Relaxed crystal structures

Re2B3 (P63/mmc), relaxed in r2SCAN:
{"group": "P6_3/mmc", "cell": {"a": 2.9, "c": 13.282}, "sites": [["Re", "4f", "1/3", "2/3", 0.6401], ["B", "2c", "1/3", "2/3", 0.25], ["B", "4f", "1/3", "2/3", 0.0267]]}

Rh5B4 (P63/mmc), relaxed in r2SCAN:
{"group": "P6_3/mmc", "cell": {"a": 3.315, "c": 20.349}, "sites": [["Rh", "2c", "1/3", "2/3", 0.25], ["Rh", "4e", 0, 0, 0.1476], ["Rh", "4f", "1/3", "2/3", 0.0474], ["B", "4f", "2/3", "1/3", 0.0859], ["B", "4f", "2/3", "1/3", 0.1964]]}

Ti2InB2 (P63/mmc), relaxed in r2SCAN:
{"group": "P6_3/mmc", "cell": {"a": 3.072, "c": 15.784}, "sites": [["Ti", "4e", 0, 0, 0.097], ["In", "2c", "1/3", "2/3", 0.25], ["B", "4f", "1/3", "2/3", -0.0007]]}

Rh3B2 (P63/mmc), relaxed in r2SCAN:
{"group": "P6_3/mmc", "cell": {"a": 3.322, "c": 11.756}, "sites": [["Rh", "2b", 0, 0, 0.25], ["Rh", "4f", "1/3", "2/3", 0.0807], ["B", "4f", "2/3", "1/3", 0.1498]]}

Ru3B2 (P63/mmc), relaxed in r2SCAN:
{"group": "P6_3/mmc", "cell": {"a": 2.916, "c": 14.741}, "sites": [["Ru", "2b", 0, 0, 0.25], ["Ru", "4f", "1/3", "2/3", 0.0707], ["B", "4f", "2/3", "1/3", 0.1585]]}

Zr2B (P63/mmc), relaxed in r2SCAN:
{"group": "P6_3/mmc", "cell": {"a": 3.204, "c": 22.967}, "sites": [["Zr", "4f", "1/3", "2/3", 0.175], ["Zr", "4f", "2/3", "1/3", 0.0553], ["B", "2b", 0, 0, 0.25], ["B", "2d", "2/3", "1/3", 0.25]]}

Zr3B2 (P63/mmc), relaxed in r2SCAN:
{"group": "P6_3/mmc", "cell": {"a": 3.185, "c": 17.955}, "sites": [["Zr", "4e", 0, 0, 0.0965], ["Zr", "2c", "1/3", "2/3", 0.25], ["B", "4f", "1/3", "2/3", -0.0004]]}

Ti2CdB2 (P63/mmc), relaxed in r2SCAN:
{"group": "P6_3/mmc", "cell": {"a": 3.032, "c": 16.116}, "sites": [["Ti", "4e", 0, 0, 0.0959], ["Cd", "2c", "1/3", "2/3", 0.25], ["B", "4f", "1/3", "2/3", -0.0007]]}

Zr3B2 (P63/mmc), relaxed in r2SCAN:
{"group": "P6_3/mmc", "cell": {"a": 3.196, "c": 35.322}, "sites": [["Zr", "2a", 0, 0, 0], ["Zr", "4f", "1/3", "2/3", 0.0735], ["Zr", "4e", 0, 0, 0.151], ["Zr", "2b", 0, 0, 0.25], ["B", "4f", "1/3", "2/3", 0.1997], ["B", "4f", "2/3", "1/3", 0.1996]]}

Ru2B (P63/mmc), relaxed in r2SCAN:
{"group": "P6_3/mmc", "cell": {"a": 2.817, "c": 9.849}, "sites": [["Ru", "4f", "1/3", "2/3", 0.608], ["B", "2c", "1/3", "2/3", 0.25]]}

LuZr2B2 (P63/mmc), relaxed in r2SCAN:
{"group": "P6_3/mmc", "cell": {"a": 3.233, "c": 18.244}, "sites": [["Zr", "4e", 0, 0, 0.0933], ["Lu", "2c", "1/3", "2/3", 0.25], ["B", "4f", "1/3", "2/3", -0.0002]]}
